Relaxed structures: Fm-3m MgO(100) on Fm-3m HoN(100)

5 cells of MgO(100) on 4 of HoN(100), with [031] along [011]; the film is strained by +3.5% and +3.5% in the plane and −1.7% along its normal. The learned potential PET-MAD placed the film on the substrate, for up to three pairs of terminations. DFT then relaxed up to 6 Å on each side of the interface, with the rest of the substrate held and the rest of the film rigid, and the same atoms of each slab alone.

The interface (40 Ho, 45 Mg, 40 N and 45 O atoms), relaxed in r2SCAN+rVV10:
170
Lattice="6.8509 0 0 0 6.8509 0 0 0 56" pbc="T T F"
Ho 1.713 1.711 7.433
Ho 5.138 1.711 7.433
Ho 1.713 5.136 7.433
Ho 5.138 5.136 7.433
N 3.421 3.423 7.475
N 6.847 3.423 7.475
N 3.421 6.848 7.475
N 6.847 6.848 7.475
Ho 0.002 0 9.828
Ho 3.428 0 9.828
N 1.709 1.713 9.809
N 5.134 1.713 9.809
Ho 0.002 3.425 9.828
Ho 3.428 3.425 9.828
N 1.709 5.138 9.809
N 5.134 5.138 9.809
N 0 0 12.296
N 3.425 0 12.296
Ho 1.713 1.713 12.296
Ho 5.138 1.713 12.296
N 0 3.425 12.296
N 3.425 3.425 12.296
Ho 1.713 5.138 12.296
Ho 5.138 5.138 12.296
Ho 0 0 14.719
Ho 3.425 0 14.719
N 1.713 1.713 14.719
N 5.138 1.713 14.719
Ho 0 3.425 14.719
Ho 3.425 3.425 14.719
N 1.713 5.138 14.719
N 5.138 5.138 14.719
N 0 0 17.141
N 3.425 0 17.141
Ho 1.713 1.713 17.141
Ho 5.138 1.713 17.141
N 0 3.425 17.141
N 3.425 3.425 17.141
Ho 1.713 5.138 17.141
Ho 5.138 5.138 17.141
Ho 0 0 19.563
Ho 3.425 0 19.563
N 1.713 1.713 19.563
N 5.138 1.713 19.563
Ho 0 3.425 19.563
Ho 3.425 3.425 19.563
N 1.713 5.138 19.563
N 5.138 5.138 19.563
N 0 0 21.985
N 3.425 0 21.985
Ho 1.713 1.713 21.985
Ho 5.138 1.713 21.985
N 0 3.425 21.985
N 3.425 3.425 21.985
Ho 1.713 5.138 21.985
Ho 5.138 5.138 21.985
Ho 0 0 24.407
Ho 3.425 0 24.407
N 1.713 1.713 24.407
N 5.138 1.713 24.407
Ho 0 3.425 24.407
Ho 3.425 3.425 24.407
N 1.713 5.138 24.407
N 5.138 5.138 24.407
Ho 1.702 1.734 26.834
Ho 5.159 1.725 26.834
N 0.001 3.432 26.81
Ho 1.693 5.127 26.836
Ho 5.15 5.118 26.837
N 6.846 0.003 26.851
N 3.43 3.423 26.851
N 3.425 6.847 26.868
Ho 3.412 6.83 29.136
Ho 6.838 0.02 29.188
N 5.202 1.693 29.163
N 1.747 1.785 29.151
Ho 3.447 3.4 29.19
N 5.096 5.079 29.178
N 1.642 5.193 29.161
Ho 0.014 3.449 29.303
O 0.025 3.539 31.827
Mg 4.835 4.407 31.948
O 1.389 0.735 32.045
Mg 6.035 1.524 31.977
O 4.038 2.208 32.016
Mg 2.034 2.724 32.008
O 2.842 4.956 32.035
Mg 0.862 5.579 31.99
O 5.502 6.383 32.012
Mg 3.437 0.154 32.188
O 3.449 0.145 34.139
Mg 1.35 0.806 34.09
O 6.169 1.539 34.064
Mg 4.119 2.235 34.082
O 2.039 2.871 34.07
Mg 0.011 3.561 34.062
O 4.848 4.26 34.059
Mg 2.777 4.904 34.085
O 0.709 5.581 34.067
Mg 5.532 6.313 34.079
O 1.375 0.819 36.141
Mg 6.176 1.517 36.144
O 4.124 2.208 36.141
Mg 2.063 2.875 36.144
O 0.016 3.563 36.143
Mg 4.823 4.256 36.144
O 2.763 4.925 36.14
Mg 0.707 5.608 36.144
O 5.51 6.308 36.14
Mg 3.445 0.141 36.151
O 3.443 0.139 38.204
Mg 1.388 0.824 38.204
O 6.183 1.509 38.204
Mg 4.128 2.194 38.204
O 2.073 2.879 38.204
Mg 0.017 3.564 38.204
O 4.813 4.25 38.204
Mg 2.758 4.935 38.204
O 0.702 5.62 38.204
Mg 5.498 6.305 38.204
Mg 3.443 0.139 40.262
O 1.388 0.824 40.262
Mg 6.183 1.509 40.262
O 4.128 2.194 40.262
Mg 2.073 2.879 40.262
O 0.017 3.564 40.262
Mg 4.813 4.25 40.262
O 2.758 4.935 40.262
Mg 0.702 5.62 40.262
O 5.498 6.305 40.262
O 3.443 0.139 42.32
Mg 1.388 0.824 42.32
O 6.183 1.509 42.32
Mg 4.128 2.194 42.32
O 2.073 2.879 42.32
Mg 0.017 3.564 42.32
O 4.813 4.25 42.32
Mg 2.758 4.935 42.32
O 0.702 5.62 42.32
Mg 5.498 6.305 42.32
Mg 3.438 0.138 44.381
O 1.385 0.823 44.367
Mg 6.179 1.508 44.381
O 4.126 2.193 44.367
Mg 2.068 2.878 44.381
O 0.015 3.563 44.367
Mg 4.809 4.248 44.381
O 2.756 4.934 44.367
Mg 0.698 5.619 44.381
O 5.496 6.304 44.367
O 3.439 0.138 46.423
Mg 1.386 0.824 46.441
O 6.179 1.508 46.423
Mg 4.127 2.194 46.441
O 2.069 2.878 46.423
Mg 0.016 3.564 46.441
O 4.809 4.248 46.423
Mg 2.756 4.935 46.441
O 0.699 5.618 46.423
Mg 5.497 6.305 46.441
Mg 3.44 0.137 48.49
O 1.385 0.823 48.515
Mg 6.181 1.508 48.49
O 4.125 2.193 48.515
Mg 2.07 2.878 48.49
O 0.015 3.563 48.515
Mg 4.811 4.248 48.49
O 2.755 4.933 48.515
Mg 0.7 5.618 48.49
O 5.495 6.303 48.515

The strained slab of Fm-3m MgO(100) alone (45 Mg and 45 O atoms), relaxed in r2SCAN+rVV10:
90
Lattice="6.8509 0 0 0 6.8509 0 0 0 30.24" pbc="T T F"
Mg 3.446 0.145 6.9
O 1.391 0.831 6.855
Mg 6.186 1.516 6.9
O 4.131 2.201 6.855
Mg 2.076 2.886 6.9
O 0.021 3.571 6.855
Mg 4.816 4.256 6.9
O 2.761 4.941 6.855
Mg 0.706 5.626 6.9
O 5.501 6.312 6.855
O 3.446 0.146 8.945
Mg 1.391 0.831 8.937
O 6.186 1.516 8.945
Mg 4.131 2.201 8.937
O 2.076 2.886 8.945
Mg 0.02 3.571 8.937
O 4.816 4.256 8.945
Mg 2.761 4.941 8.937
O 0.706 5.626 8.945
Mg 5.501 6.311 8.937
Mg 3.446 0.146 11.003
O 1.391 0.831 11.001
Mg 6.186 1.516 11.003
O 4.131 2.201 11.001
Mg 2.076 2.886 11.003
O 0.021 3.571 11.001
Mg 4.816 4.256 11.003
O 2.761 4.941 11.001
Mg 0.706 5.626 11.003
O 5.501 6.312 11.001
O 3.446 0.146 13.062
Mg 1.391 0.831 13.062
O 6.187 1.516 13.062
Mg 4.131 2.201 13.062
O 2.076 2.886 13.062
Mg 0.021 3.571 13.062
O 4.816 4.256 13.062
Mg 2.761 4.941 13.062
O 0.706 5.626 13.062
Mg 5.501 6.312 13.062
Mg 3.446 0.146 15.12
O 1.391 0.831 15.12
Mg 6.187 1.516 15.12
O 4.131 2.201 15.12
Mg 2.076 2.886 15.12
O 0.021 3.571 15.12
Mg 4.816 4.256 15.12
O 2.761 4.941 15.12
Mg 0.706 5.626 15.12
O 5.501 6.312 15.12
O 3.446 0.146 17.178
Mg 1.391 0.831 17.178
O 6.187 1.516 17.178
Mg 4.131 2.201 17.178
O 2.076 2.886 17.178
Mg 0.021 3.571 17.178
O 4.816 4.256 17.178
Mg 2.761 4.941 17.178
O 0.706 5.626 17.178
Mg 5.501 6.312 17.178
Mg 3.442 0.145 19.239
O 1.389 0.83 19.225
Mg 6.182 1.515 19.239
O 4.129 2.2 19.225
Mg 2.072 2.885 19.239
O 0.019 3.57 19.225
Mg 4.812 4.255 19.239
O 2.759 4.94 19.225
Mg 0.702 5.625 19.239
O 5.499 6.311 19.225
O 3.443 0.144 21.282
Mg 1.39 0.831 21.299
O 6.183 1.515 21.282
Mg 4.13 2.201 21.299
O 2.072 2.885 21.282
Mg 0.019 3.571 21.299
O 4.813 4.255 21.282
Mg 2.76 4.941 21.299
O 0.702 5.625 21.282
Mg 5.5 6.312 21.299
Mg 3.444 0.144 23.348
Mg 6.184 1.514 23.348
Mg 2.074 2.885 23.348
Mg 4.814 4.255 23.348
Mg 0.704 5.625 23.348
O 1.388 0.829 23.373
O 4.128 2.2 23.373
O 0.018 3.57 23.373
O 2.758 4.94 23.373
O 5.499 6.31 23.373
